Computed properties of BaSrCuSb2 (Cmc21)

BaSrCuSb2 was modelled from BaSrZnP2 (Cmc21; itself a constructed crystal) by replacing Zn by Hg, then replacing P by Sb, then replacing Hg by Cu.

We optimised the atoms and lattice with plane-wave r2SCAN, keeping the symmetry. For comparison we relaxed it with the hybrid HSE06, PBEsol and the machine-learned potential MACE-MPA-0.

Computing times, on virtual CPUs of a shared AMD EPYC server
Method | k-points | One run
r2SCAN | 7×5×7 | 3.5 min on 1 CPU
PBEsol | 7×5×7 | 2.1 min on 1 CPU
HISS | 7×5×7 | 85 s on 16 CPUs
HSE06 | 7×5×7 | 91 s on 16 CPUs
MACE-MPA-0 | n/a | under 1 s on 1 CPU
One run is the wall time to compute the 10-atom cell from scratch, at fixed geometry with those k-points, plus any analysis of its bands, orbitals and charges, which differs between methods.

HSE06 tends to make a metal's bands too wide and its moments too large, so a GGA is often nearer to measurement. The density of states is a broadened average over interpolated bands, and can be 20% or more from the value at the Fermi level itself.

Orthorhombic, Cmc21 (No. 36), with a = 4.699 Å, b = 17.835 Å, c = 7.911 Å
Sb 4a (0, 0.1502, 0.395), 4a (0, 0.4388, 0.475)
Cu 4a (0, 0.5846, 0.325)
Sr 4a (0, 0.0235, 0.687)
Ba 4a (0, 0.2126, 0.983)

Property | r2SCAN | HSE06 | PBEsol | MACE-MPA-0
Formation energy (eV/atom) | −0.853 | −0.813 | −0.710 | −0.714
Volume per atom (Å³) | 33.15 | 33.23 | 31.69 | 34.26
Bulk modulus (GPa) | n/a | n/a | 38 | 20
Density of states at E_F (states/eV per atom) | 0.59 | 0.51 | 0.59 | n/a
Shear modulus (GPa) | n/a | n/a | 17 | 13
Debye temperature from elasticity (K) | n/a | n/a | 181 | 161
Highest phonon at Γ (cm⁻¹) | 158 | n/a | 168 | 138

It has no band gap in r2SCAN. It has none in HISS or HSE06 either.

At 0 K, r2SCAN finds no imaginary vibration at the zone centre.